Relaxed point defects in Ba2ZnGa (P21/m)

Each is one defect in a periodic cell, named by the atoms that it adds and removes. Nearby atoms may have rearranged, and its site needn't be the most stable one. Unless it was free, the lattice is the bulk crystal's, which may come from another functional.

One interstitial Ne atom (Ba32Ga16NeZn16, net moment 9.1 μB), relaxed in r2SCAN with the lattice free:
65
Lattice="-10.7797 0 -9.8724 12.245 -9.3238 0.1524 -12.245 -9.3238 -0.1524" pbc="T T T"
Ba -15.372 -10.473 -9.255
Ba -9.213 -10.473 -9.171
Ba -15.369 -5.792 -9.239
Ba -9.305 -1.149 -9.16
Ba -9.259 -15.123 -9.128
Ba -9.259 -5.823 -9.128
Ba -3.124 -5.831 -9.087
Ba -3.141 -10.473 -9.037
Ga -18.506 -10.473 -7.712
Ga -12.322 -15.142 -7.597
Ga -12.241 -10.473 -7.619
Ga -12.322 -5.804 -7.597
Ga -6.209 -15.116 -7.516
Ga -6.201 -10.473 -7.504
Ga -6.209 -5.83 -7.516
Ga -0.1 -10.473 -7.423
Zn -13.087 -12.801 -7.254
Zn -13.087 -8.146 -7.254
Zn -6.985 -12.796 -7.174
Zn -6.985 -8.15 -7.174
Zn -6.978 -17.464 -7.138
Zn -0.856 -12.808 -7.094
Zn -0.856 -8.138 -7.094
Zn -6.978 -3.482 -7.138
Ne -15.265 -10.473 -6.072
Ba -10.059 -12.791 -5.768
Ba -10.059 -8.156 -5.768
Ba -16.243 -7.849 -5.816
Ba -10.054 -3.476 -5.763
Ba -3.934 -12.743 -5.668
Ba -3.934 -8.204 -5.668
Ba -3.998 -3.773 -5.664
Ba 2.191 -8.147 -5.611
Ba -12.956 -10.473 -4.153
Ba -6.945 -15.086 -4.134
Ba -0.759 -15.117 -4.073
Ba -6.901 -10.473 -4.131
Ba -0.766 -10.473 -4.051
Ba -6.945 -5.86 -4.134
Ba -0.759 -5.83 -4.073
Ba 5.354 -10.473 -3.993
Zn -3.865 -15.117 -2.676
Zn -9.939 -10.473 -2.71
Zn -3.853 -10.473 -2.678
Zn -9.986 -5.813 -2.713
Zn -3.865 -5.829 -2.676
Zn 2.283 -10.473 -2.585
Zn 2.259 -5.81 -2.561
Zn -3.853 -1.149 -2.575
Ga -10.756 -8.145 -2.392
Ga -4.639 -12.796 -2.286
Ga -4.639 -8.15 -2.286
Ga -4.64 -3.485 -2.329
Ga 1.485 -12.804 -2.246
Ga 1.485 -8.142 -2.246
Ga 7.605 -8.137 -2.177
Ga 1.489 -3.478 -2.24
Ba -1.591 -17.456 -0.695
Ba -7.719 -12.804 -0.736
Ba -1.574 -12.795 -0.682
Ba -1.574 -8.152 -0.682
Ba -7.719 -8.143 -0.736
Ba -1.591 -3.491 -0.695
Ba 4.543 -12.801 -0.624
Ba 4.543 -8.145 -0.624
